Relaxed surfaces of Ca2Pd6Sb (C2/m)

Miller indices refer to the conventional cell with roughly a = 10.0 Å, b = 5.8 Å, c = 6.3 Å, beta = 104.5°. A slab's termination, or an adsorbate's site, needn't be the most stable one. Unless it was free, the lattice is the bulk crystal's, which may come from another functional.

A (100) slab (4 Ca, 12 Pd and 2 Sb atoms), relaxed in RPBE:
18
Lattice="5.845 0 0 0 6.3356 0 0 0 22.7151" pbc="T T F"
Pd 1.358 0.362 7.555
Pd 4.487 0.362 7.555
Ca 0 3.491 7.567
Pd 2.922 2.602 7.923
Sb 2.922 5.029 8.794
Pd 2.922 0.954 10.157
Ca 0 0.14 10.251
Pd 1.395 3.385 10.25
Pd 4.45 3.385 10.25
Pd 1.527 1.665 12.465
Pd 4.317 1.665 12.465
Ca 2.922 4.91 12.464
Pd 0 4.096 12.558
Sb 0 0.021 13.921
Pd 0 2.448 14.792
Ca 2.922 1.559 15.149
Pd 1.564 4.688 15.161
Pd 4.281 4.688 15.161

A (100) slab with H added as an adsorbate (8 Ca, 1 H, 24 Pd and 4 Sb atoms), relaxed in RPBE with the first 18 atoms held:
37
Lattice="5.845 6.3356 0 -5.845 6.3356 0 0 0 22.7151" pbc="T T F"
Ca 0 3.491 6.317
Pd -4.487 6.698 6.305
Pd -1.358 6.698 6.305
Pd 1.358 6.698 6.305
Pd 4.487 6.698 6.305
Ca 0 9.826 6.317
Pd -2.922 8.938 6.673
Pd 2.922 8.938 6.673
Sb -2.922 5.029 7.544
Sb 2.922 5.029 7.544
Pd -2.922 7.29 8.907
Pd 2.922 7.29 8.907
Ca 0 0.14 9.001
Pd -1.395 3.385 9
Pd 1.395 3.385 9
Ca 0 6.476 9.001
Pd -1.395 9.721 9
Pd 1.395 9.721 9
Pd 1.525 1.665 11.2
Ca -2.922 4.883 11.23
Ca 2.922 4.934 11.192
Pd -1.525 8 11.2
Pd 1.527 7.982 11.209
Pd 4.318 7.982 11.209
Pd 0.01 4.092 11.312
Pd -0.01 10.427 11.312
Sb -5.785 6.349 12.659
Sb -0.06 6.349 12.659
Pd -0.099 2.424 13.546
Pd 0.099 8.759 13.546
Pd -4.267 4.682 13.941
Pd -1.578 4.682 13.941
Pd 1.538 4.654 13.894
Ca 2.922 7.835 13.911
Ca -2.922 8.062 13.876
Pd -1.538 10.989 13.894
H 2.922 4.202 14.896

A (100) slab with H added as an adsorbate (8 Ca, 1 H, 24 Pd and 4 Sb atoms), relaxed in RPBE with the first 18 atoms held:
37
Lattice="5.845 6.3356 0 -5.845 6.3356 0 0 0 22.7151" pbc="T T F"
Ca 0 3.491 6.317
Pd -4.487 6.698 6.305
Pd -1.358 6.698 6.305
Pd 1.358 6.698 6.305
Pd 4.487 6.698 6.305
Ca 0 9.826 6.317
Pd -2.922 8.938 6.673
Pd 2.922 8.938 6.673
Sb -2.922 5.029 7.544
Sb 2.922 5.029 7.544
Pd -2.922 7.29 8.907
Pd 2.922 7.29 8.907
Ca 0 0.14 9.001
Pd -1.395 3.385 9
Pd 1.395 3.385 9
Ca 0 6.476 9.001
Pd -1.395 9.721 9
Pd 1.395 9.721 9
Pd -1.518 1.671 11.199
Pd 1.518 1.671 11.199
Ca -2.907 4.907 11.238
Ca 2.907 4.907 11.238
Pd -1.533 8 11.225
Pd 1.533 8 11.225
Pd 0 4.134 11.279
Pd 0 10.431 11.308
Sb 0 0.026 12.652
Sb 0 6.364 12.706
Pd 0 2.474 13.523
Pd 0 8.817 13.546
Pd -4.24 4.742 13.901
Pd 4.24 4.742 13.901
Ca -2.94 7.946 13.909
Ca 2.94 7.946 13.909
Pd -1.526 4.722 14.103
Pd 1.526 4.722 14.103
H 0 3.822 14.745

A (100) slab with H added as an adsorbate (8 Ca, 1 H, 24 Pd and 4 Sb atoms), relaxed in RPBE with the first 18 atoms held:
37
Lattice="5.845 6.3356 0 -5.845 6.3356 0 0 0 22.7151" pbc="T T F"
Ca 0 3.491 6.317
Pd -4.487 6.698 6.305
Pd -1.358 6.698 6.305
Pd 1.358 6.698 6.305
Pd 4.487 6.698 6.305
Ca 0 9.826 6.317
Pd -2.922 8.938 6.673
Pd 2.922 8.938 6.673
Sb -2.922 5.029 7.544
Sb 2.922 5.029 7.544
Pd -2.922 7.29 8.907
Pd 2.922 7.29 8.907
Ca 0 0.14 9.001
Pd -1.395 3.385 9
Pd 1.395 3.385 9
Ca 0 6.476 9.001
Pd -1.395 9.721 9
Pd 1.395 9.721 9
Pd -1.506 1.664 11.192
Pd 1.506 1.664 11.192
Ca -2.907 4.905 11.209
Ca 2.907 4.905 11.209
Pd -1.55 7.993 11.231
Pd 1.55 7.993 11.231
Pd 0 4.08 11.312
Pd 0 10.397 11.317
Sb 0 0.012 12.629
Sb 0 6.345 12.666
Pd 0 2.424 13.6
Pd 0 8.756 13.562
Pd -4.284 4.672 13.857
Pd -1.552 4.688 13.934
Pd 1.552 4.688 13.934
Pd 4.284 4.672 13.857
Ca -2.973 7.861 13.928
Ca 2.973 7.861 13.928
H 0 2.27 15.2
